Relaxed structures: amorphous In57Zn26Sn11W6 oxide

A learned potential made each cell by melting and quenching, and DFT then relaxed it at 0 K.

A cell of the glass, with its volume free (In22O59Sn5W2Zn10), relaxed in r2SCAN+rVV10:
98
Lattice="10.894 0 0 0 10.894 0 0 0 10.894" pbc="T T T"
In 9.893 7.057 0.128
In 4.511 5.385 0.223
Zn 2.887 2.297 0.528
O 0.35 5.484 0.513
O 3.341 7.146 0.727
O 6.399 9.394 0.688
O 7.712 1.259 0.845
In 8.435 10.069 0.894
Zn 6.582 7.542 0.973
In 5.77 2.362 1.155
In 0.963 10.288 1.317
O 10.887 2.952 1.365
O 10.557 8.61 1.387
O 3.908 3.755 1.505
O 8.371 6.762 1.609
O 2.425 1.012 1.874
In 8.923 2.627 2.08
O 5.474 6.362 2.135
O 6.957 3.608 2.339
In 0.403 4.787 2.464
O 2.474 9.359 2.599
O 10.62 0.508 2.675
In 3.788 7.677 2.675
O 5.298 1.234 2.873
O 8.298 9.662 2.868
In 7.241 5.587 3.06
In 9.634 7.879 3.126
Sn 3.789 10.83 3.08
Zn 3.493 4.135 3.371
O 9.375 4.573 3.404
O 4.984 9.231 3.367
O 0.552 6.619 3.501
In 1.153 1.628 3.689
O 1.598 3.663 3.743
O 8.34 1.816 3.91
O 3.095 6.105 3.907
Zn 6.755 9.171 3.934
In 6.393 2.488 4.219
O 7.736 7.34 4.21
In 9.253 0.014 4.323
O 2.924 0.832 4.642
O 10.074 8.963 4.832
O 4.576 3.574 4.865
O 7.126 4.483 4.979
W 1.671 6.388 5.121
O 0.105 0.68 5.377
Sn 9.168 4.634 5.412
O 7.59 10.067 5.616
O 1.748 8.061 5.657
O 0.089 5.593 5.791
In 8.446 8.142 6.084
O 4.823 9.485 6.078
Zn 0.507 9.59 6.142
O 6.04 1.687 6.154
In 3.746 2.009 6.173
O 9.417 2.947 6.403
In 5.549 4.81 6.414
O 2.471 5.557 6.527
O 4.753 6.711 6.521
O 8.663 6.073 6.654
O 1.913 2.821 6.872
Zn 7.707 2.426 7.029
Zn 6.386 10.812 7.006
In 0.208 1.765 7.133
O 6.819 7.801 7.412
W 4.985 8.312 7.35
O 10.041 8.532 7.439
O 4.246 3.68 7.707
O 0.947 10.656 7.806
O 4.062 0.828 7.909
O 6.857 3.975 7.854
In 10.35 6.451 7.869
Sn 2.388 4.314 8.199
O 3.383 8.48 8.349
O 7.226 1.199 8.557
O 0.451 4.784 8.575
O 5.772 9.546 8.681
Zn 2.729 10.605 8.663
In 5.325 2.286 8.866
O 10.448 2.208 9.017
In 10.641 9.595 9.21
Zn 7.372 7.907 9.252
O 3.175 5.792 9.402
O 8.879 6.27 9.384
O 0.535 7.564 9.467
In 7.43 4.85 9.646
In 8.749 1.565 9.933
O 2.041 3.189 9.975
Sn 2.446 7.641 9.95
O 8.791 8.828 10.103
O 6.168 6.52 10.184
Sn 0.061 3.743 10.318
O 1.987 9.682 10.325
O 5.78 3.723 10.404
Zn 5.397 10.381 10.363
O 8.859 3.621 10.65
O 10.146 0.09 10.746
O 4.629 1.211 10.661

A cell of the glass, with its volume free (In22O60Sn4W3Zn10), relaxed in r2SCAN+rVV10:
99
Lattice="10.8331 0 0 0 10.8331 0 0 0 10.8331" pbc="T T T"
Zn 2.298 0.431 0.105
In 9.961 1.28 0.326
In 2.714 3.294 0.258
Zn 9.43 8.75 0.355
O 3.131 6.962 0.697
W 7.683 4.217 0.816
O 2.992 9.656 0.987
O 6.032 0.901 1.108
O 8.753 10.504 1.077
O 8.524 2.574 1.241
O 6.464 6.129 1.173
O 5.796 8.866 1.361
O 0.552 5.805 1.55
In 4.445 5.533 1.747
O 0.379 0.383 1.906
O 6.241 3.702 1.866
O 8.824 5.062 1.917
O 8.584 7.967 1.963
In 4.574 10.508 2.119
O 2.88 1.23 2.157
O 3.19 3.866 2.257
In 2.32 8.155 2.382
O 0.27 8.314 2.532
In 7.244 1.539 2.741
Sn 6.712 7.543 2.728
Sn 9.858 6.603 2.772
O 0.537 2.869 3.01
In 9.819 9.949 2.973
W 1.384 1.33 3.256
In 1.504 4.791 3.286
O 2.884 6.406 3.324
Zn 4.139 2.529 3.448
O 3.499 9.415 3.641
O 5.397 6.178 3.674
O 5.221 0.841 3.823
O 8.309 0.193 3.941
O 8.007 6.43 4.009
O 6.355 8.927 4.187
O 7.537 2.818 4.34
O 10.679 5.663 4.292
O 0.58 0.103 4.432
In 6.763 4.722 4.525
O 2.479 1.815 4.704
O 9.438 8.697 4.672
O 4.973 3.524 4.886
Sn 4.688 9.885 5.161
In 3.676 6.401 5.275
O 2.109 4.535 5.35
Sn 7.836 9.689 5.413
Zn 0.198 8.436 5.675
In 6.354 1.997 5.865
O 1.789 7.292 5.878
Zn 8.322 6.664 5.968
O 6.254 10.717 6.193
In 0.531 5.601 6.304
O 4.46 8.171 6.315
In 1.417 0.609 6.397
In 3.506 3.35 6.425
O 3.373 10.578 6.528
O 7.438 5.058 6.571
O 9.977 7.131 6.915
O 7.469 8.228 6.87
O 4.101 5.275 7.022
O 0.841 9.54 7.141
O 8.947 10.358 7.051
O 8.02 2.296 7.195
O 10.621 1.543 7.284
Zn 2.604 8.507 7.251
O 5.045 2.247 7.433
O 2.336 2.135 7.686
O 10.399 4.492 7.726
Zn 5.788 8.378 7.823
W 8.966 1.051 8.152
In 9.205 8.497 8.237
In 8.334 4.246 8.299
In 4.068 0.681 8.383
In 0.681 3.01 8.668
O 2.567 7.357 8.919
In 3.887 5.625 9.002
Zn 0.805 9.666 9.102
O 5.285 9.858 9.204
O 7.569 0.667 9.262
O 5.347 7.128 9.29
O 2.595 10.198 9.271
O 9.521 2.515 9.402
O 10.07 10.736 9.447
O 1.838 4.634 9.641
O 10.74 8.068 9.943
O 7.925 8.496 9.868
O 6.981 3.506 9.998
O 8.39 5.424 10.168
Zn 6.991 6.817 10.236
In 3.877 8.557 10.207
O 3.862 1.657 10.313
In 1.199 6.476 10.482
O 1.102 1.995 10.624
Zn 5.556 2.448 10.609
O 4.42 4.461 10.654
In 6.87 10.163 10.717

A cell of the glass, with its volume free (In24O61Sn4W2Zn11), relaxed in r2SCAN+rVV10:
102
Lattice="10.8777 0 0 0 10.8777 0 0 0 10.8777" pbc="T T T"
Zn 9.323 0.618 0.034
O 1.529 0.104 0.098
O 7.562 4.383 0.182
In 6.699 6.453 0.275
O 7.406 1.241 0.429
O 4.423 0.429 0.553
In 3.873 7.272 0.638
O 10.456 2.315 0.699
O 2.361 2.373 0.716
O 4.926 3.353 1.131
In 9.507 8.689 1.107
In 9.144 3.77 1.528
O 3.121 5.447 1.502
O 0.865 6.757 1.452
O 2.908 8.835 1.685
O 9.539 10.678 1.808
Zn 1.031 1.418 1.853
O 8.2 7.246 1.867
O 6.454 9.82 1.864
O 5.499 6.668 1.994
Zn 1.371 5.08 2.412
In 7.399 0.789 2.485
In 4.331 10.272 2.525
In 3.927 2.496 2.709
O 10.35 4.764 2.84
Sn 1.592 7.962 2.934
O 8.014 2.788 3.03
O 10.447 8.387 3.017
O 2.752 0.725 3.079
In 6.606 8.059 3.082
In 4.259 5.602 3.305
O 5.459 1.067 3.404
O 2.137 3.529 3.384
O 0.08 1.522 3.554
In 9.443 6.461 3.58
O 4.784 8.758 3.827
In 10.431 10.414 3.764
O 4.925 3.8 4.02
O 2.333 6.408 3.96
Zn 6.843 4.009 4.072
O 8.366 0.152 4.242
O 7.52 5.854 4.228
O 1.566 9.305 4.508
Sn 0.896 2.936 4.794
Zn 2.52 0.163 4.981
Zn 8.686 2.223 4.969
O 7.46 8.468 5.008
O 4.847 6.38 5.181
Zn 5.496 1.53 5.276
O 10.568 6.705 5.313
O 10.008 3.551 5.387
O 9.998 9.598 5.65
O 6.963 2.871 5.803
In 4.279 8.449 5.79
Zn 2.958 5.727 5.887
W 8.107 9.975 5.904
O 1.422 1.425 6.042
In 6.794 6.559 6.103
O 3.895 10.422 6.131
O 6.621 0.09 6.259
O 1.618 4.293 6.28
In 0.727 8.217 6.344
O 9.092 0.915 6.563
In 10.347 5.175 6.692
O 4.418 2.159 6.822
O 2.68 7.474 6.833
Zn 5.699 3.69 7.073
O 8.202 5.541 7.216
O 5.619 7.803 7.345
O 4.181 4.883 7.441
In 0.106 0.735 7.544
O 8.225 9.234 7.535
Zn 4.687 0.347 7.685
In 2.823 3.24 7.737
In 7.813 1.527 8.042
O 0.479 9.611 7.984
O 10.802 6.774 8.137
O 9.96 3.771 8.257
In 4.252 6.755 8.495
O 6.992 3.377 8.678
O 1.514 1.892 8.837
In 9.4 8.253 8.881
O 6.17 0.61 8.976
Sn 8.452 4.846 9.15
O 3.252 10.659 9.052
O 9.687 1.35 9.167
O 4.02 2.481 9.536
O 1.841 4.455 9.653
O 8.146 6.743 9.699
In 1.676 9.316 9.677
Sn 0.223 3.118 9.833
O 2.636 7.455 9.772
O 4.897 5.663 10.169
In 0.802 6.292 10.203
O 8.487 9.596 10.33
W 3.083 1.098 10.401
O 10.851 8.295 10.432
In 6.145 2.716 10.541
O 5.492 8.242 10.489
O 10.121 4.828 10.597
In 6.441 10.089 10.557
Zn 3.548 4.27 10.865

A cell of the glass, with its volume free (In22O60Sn4W3Zn10), relaxed in r2SCAN+rVV10:
99
Lattice="10.9563 0 0 0 10.9563 0 0 0 10.9563" pbc="T T T"
O 3.207 3.913 0.003
O 6.735 9.826 0.284
O 4.998 1.645 0.368
O 8.923 5.721 0.442
O 7.876 1.809 0.624
O 3.292 7.208 0.674
Zn 9.91 7.506 0.74
O 6.419 6.72 1.117
In 4.871 10.587 1.059
In 1.778 8.465 1.247
Sn 9.748 1.958 1.283
O 10.656 0.138 1.493
In 1.758 0.826 1.461
In 4.506 3.414 1.55
O 0.516 6.757 1.741
Zn 7.25 8.479 1.653
In 0.417 4.759 1.835
In 7.564 4.846 1.805
O 0.686 2.633 1.887
O 2.952 10.175 1.876
In 4.594 7.033 2.244
O 9.437 3.88 2.309
Zn 7.15 1.498 2.401
O 8.97 8.089 2.438
O 5.45 8.952 2.542
O 3.135 2.128 2.612
O 6.399 3.312 2.728
O 5.56 0.559 2.922
O 4.517 5.08 3.101
O 0.804 9.003 3.078
O 9.055 1.396 3.236
O 7.664 10.201 3.17
In 9.953 10.177 3.312
O 1.577 4.824 3.722
O 7.512 5.758 3.681
Zn 0.895 7.067 3.701
O 3.028 7.42 3.674
Zn 1.667 2.911 3.772
In 4.129 1.307 4.246
W 6.2 9.998 4.192
In 9.128 3.211 4.285
Sn 8.706 7.233 4.323
In 2.392 9.351 4.426
O 10.348 6.077 4.489
In 6.057 4.508 4.604
Zn 3.338 5.727 4.637
O 4.246 10.211 4.732
O 6.613 8.348 4.863
O 9.393 9.001 4.991
O 0.665 10.754 5.068
O 2.429 1.914 5.309
O 10.883 3.057 5.337
O 4.99 2.769 5.45
O 6.587 0.236 5.516
O 7.623 3.422 5.592
In 0.668 4.967 5.819
O 1.441 8.005 5.781
O 5.221 5.93 5.979
O 8.227 6.638 6.226
Zn 10.844 9.341 6.176
O 2.754 4.871 6.311
In 0.707 1.406 6.425
In 6.521 2.051 6.729
In 6.365 7.537 6.817
In 3.412 2.837 6.974
O 4.688 8.767 7.331
O 4.165 0.785 7.614
O 0.103 5.945 7.558
Sn 9.375 7.06 7.779
In 1.643 7.496 7.767
O 10.565 0.502 7.876
O 1.583 2.73 7.926
In 4.453 5.413 7.902
O 7.891 8.592 7.986
O 10.706 8.576 7.995
O 5.081 3.411 8.176
O 2.266 9.686 8.181
W 4.065 10.101 8.359
O 7.584 2.064 8.452
O 5.946 6.628 8.745
O 6.226 10.46 8.742
O 8.614 5.556 8.84
O 2.936 6.409 8.843
Zn 9.343 1.575 8.918
In 0.408 10.261 9.425
W 7.595 9.642 9.59
O 9.019 10.682 9.789
In 6.351 2.477 10.033
In 1.525 2.924 9.992
Zn 9.91 4.676 9.991
O 4.108 9.907 10.129
Sn 7.19 6.172 10.218
O 10.199 2.681 10.288
O 1.598 0.853 10.353
O 8.238 8.002 10.365
O 0.771 4.84 10.635
Zn 2.587 5.746 10.641
O 0.362 8.661 10.712
O 6.447 4.37 10.898

A cell of the glass, with its volume free (In22O59Sn5W2Zn10), relaxed in r2SCAN+rVV10:
98
Lattice="10.8233 0 0 0 10.8233 0 0 0 10.8233" pbc="T T T"
O 0.22 7.157 0.035
Zn 5.604 8.675 0.034
O 10.024 10.13 0.009
W 4.031 4.655 0.131
In 1.449 2.667 0.406
O 8.615 6.652 0.473
O 2.104 8.956 0.69
O 3.131 6.09 0.893
O 5.549 4.462 1.002
O 5.09 10.21 1.142
O 10.336 2.148 1.22
O 1.745 0.694 1.288
Zn 5.95 1.166 1.351
O 10.696 4.865 1.49
In 8.531 9.538 1.451
O 2.894 3.579 1.569
O 5.49 7.505 1.632
Zn 3.258 10.34 1.58
In 7.144 6.175 1.892
In 0.722 7.913 1.936
O 7.337 0.102 2.389
Sn 9.712 3.416 2.605
O 7.916 4.199 2.581
O 5.289 2.291 2.768
O 10.311 9.456 2.756
In 3.955 6.54 2.881
O 7.791 8.133 2.962
In 0.551 0.491 3.069
In 5.703 9.417 3.108
O 10.311 6.763 3.268
Sn 3.502 2.978 3.364
O 3.707 10.19 3.446
O 5.78 5.537 3.538
O 2.135 7.488 3.491
O 9.664 1.608 3.734
O 1.858 2.022 3.913
In 6.489 3.544 4.009
O 2.91 4.862 3.971
Zn 7.975 0.464 4.155
O 10.408 4.081 4.338
Sn 9.378 8.159 4.345
In 0.932 5.731 4.372
O 4.814 7.849 4.429
In 2.883 9.035 4.908
O 6.288 10.31 5.011
O 1.15 10.351 5
O 4.496 2.903 5.173
O 8.928 9.931 5.216
O 7.428 2.058 5.251
Sn 6.037 6.512 5.36
O 8.051 7.22 5.634
In 9.454 2.623 5.651
O 7.089 4.767 5.73
In 1.998 1.295 5.867
O 10.771 7.987 5.881
In 5.556 1.179 6.08
Zn 2.995 4.382 6.07
O 3.68 0.169 6.345
O 1.364 5.466 6.346
O 4.525 5.497 6.416
In 7.219 9.205 6.588
O 0.01 1.38 6.704
In 10.48 10.04 6.723
O 3.033 8.399 6.909
Zn 5.752 4.155 7.14
O 5.99 7.576 7.11
O 2.41 2.859 7.226
O 9.649 3.912 7.225
In 8.486 5.637 7.238
In 0.901 7.131 7.56
O 5.491 2.412 7.805
O 5.929 10.452 7.829
O 8.751 9.54 7.904
In 4.204 6.815 8.005
Sn 4.011 9.836 8.015
In 0.515 3.134 8.119
O 7.018 4.861 8.454
O 0.591 9.157 8.506
Zn 3.777 2.065 8.619
O 9.787 6.523 8.685
O 2.323 6.438 8.835
O 8.494 1.491 8.931
O 3.071 0.297 9.173
Zn 7.134 0.109 9.366
In 7.23 3.076 9.409
O 4.295 8.423 9.449
O 4.698 5.41 9.499
O 0.646 1.612 9.595
In 9.415 8.475 9.553
O 0.545 4.428 9.8
O 3.226 3.245 10.016
In 1.273 10.427 10.132
Zn 9.644 1.279 10.385
O 6.21 1.606 10.393
Zn 2.446 7.481 10.368
O 7.477 9.218 10.443
O 8.779 4.186 10.481
W 10.048 5.442 10.688

A cell of the glass, with its volume free (In24O61Sn4W2Zn11), relaxed in r2SCAN+rVV10:
102
Lattice="10.9384 0 0 0 10.9384 0 0 0 10.9384" pbc="T T T"
In 10.778 4.021 0.117
O 6.972 3.986 0.188
O 0.505 0.421 0.276
O 6.365 6.601 0.389
O 1.857 3.544 0.468
O 8.925 7.925 0.476
O 6.204 9.622 0.595
In 8.128 2.204 0.831
In 5.087 1.352 0.854
O 4.166 5.477 1.093
W 10.633 7.322 1.092
Zn 2.334 9.371 1.249
W 5.907 5.043 1.255
O 8.834 0.28 1.41
Zn 8.077 9.382 1.374
O 3.164 1.039 1.53
O 1.506 7.543 1.516
O 10.533 5.603 1.55
O 4.016 8.399 1.645
O 10.037 2.778 1.748
O 5.07 3.254 2.04
Sn 10.809 0.684 2.121
In 2.669 3.01 2.386
In 3.15 6.716 2.643
O 10.178 8.236 2.608
O 5.9 0.637 2.653
O 1.33 10.155 2.659
O 6.639 5.365 2.863
In 5.325 9.442 2.886
O 7.655 2.627 3.007
O 7.381 9.318 3.236
Zn 7.88 0.475 3.345
O 1.03 1.85 3.345
O 2.564 4.846 3.345
In 9.471 3.635 3.563
Zn 2.578 0.374 3.818
Sn 5.732 2.369 3.842
O 9.809 10.925 3.763
O 4.675 7.458 4.014
O 3.7 2.083 4.14
In 0.469 8.909 4.199
O 10.329 5.269 4.393
O 1.974 7.468 4.435
O 4.11 10.145 4.466
Zn 1.261 5.589 4.585
In 5.774 5.919 4.741
In 8.187 8.937 5.048
O 6.648 1.06 5.154
O 5.374 3.904 5.267
In 10.728 0.965 5.38
O 9.469 2.644 5.365
Zn 3.392 8.492 5.369
O 1.328 10.468 5.396
O 7.535 6.644 5.629
O 10.017 8.119 5.637
Zn 9.409 6.172 5.791
In 3.309 3.128 5.933
O 1.942 4.76 6.224
O 6.461 8.954 6.225
O 9.015 10.581 6.221
O 1.453 2.08 6.268
In 5.214 10.659 6.306
O 4.973 6.338 6.747
In 8.015 1.476 6.765
O 4.082 1.418 7.037
In 0.152 3.526 7.004
O 3.472 9.433 7.144
In 2.245 0.295 7.247
O 9.638 4.948 7.344
Sn 6.722 7.358 7.439
Zn 5.664 4.501 7.49
O 9.992 1.771 7.625
In 2.998 6.08 7.594
O 1.229 7.231 7.607
In 9.876 9.283 7.635
O 6.914 3.02 7.805
O 6.489 0.333 7.915
O 3.776 4.127 8.063
O 8.801 7.564 8.141
O 0.726 10.137 8.305
Zn 5.466 1.846 8.643
O 6.865 5.681 8.591
In 10.631 6.32 8.667
In 8.267 4.108 8.952
O 0.939 4.376 8.994
In 2.045 8.608 9.015
O 1.762 1.569 9.061
O 6.362 8.376 9.141
O 9.079 10.318 9.296
In 10.515 0.881 9.424
O 3.489 7.103 9.385
Sn 2.628 3.332 9.55
In 7.091 10.319 9.685
O 4.247 2.291 10.069
O 9.405 2.677 10.1
O 9.385 5.452 10.124
Zn 7.898 6.96 10.061
O 0.321 7.679 10.239
O 3.092 9.763 10.41
O 6.706 1.305 10.511
In 4.847 8.125 10.637
Zn 2.393 0.646 10.712
